Relaxed crystal structures

BaY2Si2O7F2 (P-1), relaxed in r2SCAN+rVV10:
{"group": "P-1", "cell": {"a": 5.126, "b": 6.823, "c": 11.727, "alpha": 93.03, "beta": 102.06, "gamma": 111.79}, "sites": [["Ba", "2i", 0.0907, 0.376, 0.25], ["Y", "2i", 0.1694, 0.2015, 0.6249], ["Y", "2i", 0.3157, 0.196, 0.9565], ["Si", "2i", 0.2749, 0.932, 0.2177], ["Si", "2i", 0.3725, 0.7521, 0.565], ["O", "2i", 0.0202, 0.2775, 0.7929], ["O", "2i", 0.125, 0.8524, 0.5559], ["O", "2i", 0.1746, 0.0607, 0.1178], ["O", "2i", 0.2972, 0.5551, 0.6403], ["O", "2i", 0.3139, 0.0654, 0.3482], ["O", "2i", 0.4235, 0.7028, 0.4383], ["O", "2i", 0.4382, 0.1113, 0.7843], ["F", "2i", 0.2814, 0.8239, 0.9488], ["F", "2i", 0.3489, 0.4833, 0.0726]]}

Si2O3F2 (Fdd2), relaxed in r2SCAN+rVV10:
{"group": "Fdd2", "cell": {"a": 17.365, "b": 8.737, "c": 5.215}, "sites": [["Si", "16b", 0.0761, 0.0799, 0.9083], ["O", "8a", 0, 0, 0.022], ["O", "16b", 0.1073, 0.2066, 0.1033], ["F", "16b", 0.0547, 0.159, 0.6445]]}

Si2O3F2 (Cc), relaxed in r2SCAN+rVV10:
{"group": "Cc", "cell": {"a": 5.417, "b": 8.427, "c": 9.804, "beta": 122.03}, "sites": [["Si", "4a", 0.1678, 0.9769, 0.1522], ["Si", "4a", 0.0333, 0.8175, 0.8486], ["O", "4a", 0.9727, 0.9027, -0.0251], ["O", "4a", -0.0357, 0.0664, 0.2016], ["O", "4a", 0.857, 0.6551, 0.7854], ["F", "4a", 0.3879, 0.1002, 0.1519], ["F", "4a", 0.3714, 0.7782, 0.9413]]}

SiO2 (Pna21), relaxed in r2SCAN+rVV10:
{"group": "Pna2_1", "cell": {"a": 9.272, "b": 8.143, "c": 5.086}, "sites": [["Si", "4a", 0.1884, 0.0371, 0.25], ["Si", "4a", 0.3718, 0.3388, 0.2499], ["O", "4a", 0.0449, 0.149, 0.2259], ["O", "4a", 0.3263, 0.1515, 0.1911], ["O", "4a", 0.2024, -0.0377, 0.5418], ["O", "4a", 0.1818, 0.888, 0.0416]]}

SiO2 (C2/m), relaxed in r2SCAN:
{"group": "C2/m", "cell": {"a": 14.47, "b": 12.961, "c": 7.643, "beta": 110.68}, "sites": [["Si", "8j", 0.2434, 0.3814, 0.1562], ["Si", "8j", 0.0876, 0.3795, 0.3461], ["Si", "8j", 0.1253, 0.3081, 0.7512], ["O", "4i", 0.2739, 0.5, 0.209], ["O", "8j", 0.1955, 0.37, 0.932], ["O", "8j", 0.1357, 0.3625, 0.5691], ["O", "8j", 0.1646, 0.3441, 0.2491], ["O", "8j", 0.3413, 0.3112, 0.2368], ["O", "4i", 0.0599, 0.5, 0.3026], ["O", "8j", 0.0118, 0.3117, 0.7398]]}

BaF6 (Fddd), relaxed in r2SCAN:
{"group": "Fddd", "origin": 1, "cell": {"a": 11.453, "b": 14.198, "c": 5.909}, "sites": [["Ba", "8a", 0, 0, 0], ["F", "16e", 0.3771, 0, 0], ["F", "32h", 0.3811, 0.0937, 0.1789]]}

Si4O7F2 (P1), relaxed in r2SCAN+rVV10:
{"group": "P1", "cell": {"a": 5.007, "b": 7.674, "c": 6.134, "alpha": 55.16, "beta": 78.43, "gamma": 91.68}, "sites": [["Si", "1a", 0.8653, 0.9403, 0.2694], ["Si", "1a", 0.1455, 0.2715, 0.6704], ["Si", "1a", 0.2798, 0.9072, 0.5905], ["Si", "1a", 0.7139, 0.5184, 0.3459], ["O", "1a", 0.0462, 0.1641, -0.0048], ["O", "1a", 0.8498, 0.7637, 0.2049], ["O", "1a", 0.2595, 0.0972, 0.6265], ["O", "1a", 0.0106, -0.1411, 0.5159], ["O", "1a", 0.5564, -0.0273, 0.3563], ["O", "1a", 0.3986, 0.4718, 0.5205], ["O", "1a", 0.8866, 0.3495, 0.5414], ["F", "1a", 0.2958, 0.6955, 0.8722], ["F", "1a", 0.7138, 0.4883, 0.113]]}

SiO2 (P4nc), relaxed in r2SCAN+rVV10:
{"group": "P4nc", "cell": {"a": 8.152, "c": 5.193}, "sites": [["Si", "8c", 0.0992, 0.2549, 0], ["O", "8c", 0.2098, 0.092, 0.9773], ["O", "8c", 0.1238, 0.3468, 0.2712]]}

SiO2 (P21/c), relaxed in r2SCAN+rVV10:
{"group": "P2_1/c", "cell": {"a": 5.073, "b": 7.991, "c": 9.173, "beta": 119.69}, "sites": [["Si", "4e", 0.1562, 0.2415, 0.0961], ["Si", "4e", 0.2143, 0.5937, 0.2604], ["O", "4e", 0.0087, 0.1016, 0.1613], ["O", "4e", 0.0829, 0.707, 0.0935], ["O", "4e", 0.2454, 0.0971, 0.7167], ["O", "4e", 0.4574, 0.1659, 0.1038]]}

SiO2 (Pna21), relaxed in r2SCAN:
{"group": "Pna2_1", "cell": {"a": 9.546, "b": 8.423, "c": 5.13}, "sites": [["Si", "4a", 0.1789, 0.0584, 0.2499], ["Si", "4a", 0.3602, 0.3608, 0.25], ["O", "4a", 0.0289, 0.1464, 0.2299], ["O", "4a", 0.3012, 0.1853, 0.1964], ["O", "4a", 0.2, 0.9836, 0.5363], ["O", "4a", 0.1881, 0.9182, 0.0362]]}

Si2O3F2 (P213), relaxed in r2SCAN+rVV10:
{"group": "P2_13", "cell": {"a": 7.018}, "sites": [["Si", "4a", 0.2597, 0.2597, 0.2597], ["Si", "4a", 0.658, 0.658, 0.658], ["O", "12b", 0.3525, 0.2533, 0.0498], ["F", "4a", 0.3888, 0.3888, 0.3888], ["F", "4a", 0.7877, 0.7877, 0.7877]]}
